Relaxed point defects in NiTa2O6 (P42/mnm)

Each is one defect in a periodic cell, named by the atoms that it adds and removes. Nearby atoms may have rearranged, and its site needn't be the most stable one. Unless it was free, the lattice is the bulk crystal's, which may come from another functional.

One Ni vacancy (Ni11O72Ta24, net moment 2.4 μB), relaxed in r2SCAN:
107
Lattice="4.7277 0 9.0836 4.7277 -9.4555 0 14.1832 -9.4555 -9.0836" pbc="T T T"
Ta 16.546 -16.536 -7.561
O 17.89 -17.902 -7.403
O 15.197 -10.469 -7.4
Ta 14.179 -9.455 -6.189
O 17.47 -15.554 -6.105
Ta 14.187 -14.177 -6.071
O 15.621 -12.815 -6.102
O 12.768 -10.878 -6.108
O 10.814 -8.011 -6.108
Ni 11.819 -11.827 -4.552
O 10.372 -10.348 -4.551
O 15.083 -15.099 -4.541
O 13.276 -13.281 -4.544
O 18.014 -13.27 -4.539
Ni 16.546 -11.825 -4.539
O 15.095 -10.365 -4.534
O 13.256 -8.554 -4.542
Ni 11.817 -7.097 -4.549
Ta 14.184 -9.452 -3.092
O 20.274 -17.47 -2.983
O 17.499 -15.597 -2.977
Ta 14.196 -14.2 -3.001
Ta 18.903 -14.164 -3.003
O 10.863 -12.767 -2.971
O 15.583 -12.781 -2.983
O 12.771 -10.869 -2.973
O 17.496 -10.872 -2.982
Ta 9.452 -9.466 -3.005
O 10.862 -8.046 -2.972
O 8.054 -6.134 -2.978
O 19.844 -15.128 -1.567
O 13.227 -13.232 -1.569
O 17.945 -13.225 -1.578
O 10.424 -10.401 -1.561
O 15.126 -10.4 -1.576
O 8.505 -8.506 -1.574
O 13.221 -8.514 -1.564
O 5.69 -5.676 -1.572
O 10.417 -5.685 -1.569
O 3.795 -3.782 -1.563
Ta 21.261 -16.549 -1.538
Ta 11.828 -11.819 -1.539
Ta 16.525 -11.781 -1.522
Ta 7.085 -7.1 -1.509
Ta 11.849 -7.118 -1.54
O 17.45 -15.643 0
Ni 14.184 -14.183 0
Ni 18.899 -14.178 -0.003
O 15.591 -12.762 -0.001
O 20.381 -12.735 0.002
O 17.383 -10.981 -0.003
O 8.01 -10.925 0.003
O 12.73 -10.92 -0.001
Ni 9.463 -9.453 0.014
Ni 14.177 -9.456 -0.014
O 10.908 -7.99 0.001
O 15.627 -7.986 -0.002
O 6.256 -7.93 0.003
O 3.258 -6.176 -0.002
O 8.047 -6.148 0.001
Ni 4.741 -4.733 0.003
O 6.189 -3.267 0
Ta 11.792 -11.793 1.54
Ta 16.555 -11.811 1.51
Ta 7.114 -7.131 1.521
Ta 11.812 -7.092 1.538
Ta 2.378 -2.362 1.537
O 19.843 -15.128 1.563
O 13.222 -13.225 1.569
O 17.95 -13.233 1.573
O 10.419 -10.396 1.565
O 15.133 -10.404 1.573
O 8.513 -8.511 1.575
O 13.215 -8.508 1.562
O 5.695 -5.685 1.577
O 10.412 -5.677 1.569
O 3.795 -3.783 1.567
O 15.584 -12.778 2.977
O 12.777 -10.865 2.974
Ta 14.188 -9.445 3.005
O 6.142 -8.041 2.98
O 10.867 -8.042 2.973
O 8.056 -6.131 2.984
O 12.775 -6.144 2.972
Ta 4.737 -4.747 3.003
Ta 9.444 -4.712 3.001
O 6.139 -3.314 2.976
O 3.365 -1.442 2.982
Ta 9.457 -9.461 3.092
Ni 11.822 -11.814 4.55
O 10.382 -10.357 4.542
O 8.543 -8.548 4.533
Ni 7.094 -7.087 4.539
O 5.625 -5.642 4.539
O 10.362 -5.631 4.544
O 8.555 -3.813 4.541
O 13.265 -8.563 4.552
Ni 11.82 -7.084 4.552
O 12.825 -10.901 6.109
O 10.869 -8.034 6.109
O 8.018 -6.097 6.104
Ta 9.452 -4.734 6.072
O 6.169 -3.358 6.104
Ta 9.46 -9.455 6.189
O 8.44 -8.444 7.4
O 5.746 -1.011 7.403
Ta 7.095 -2.374 7.561
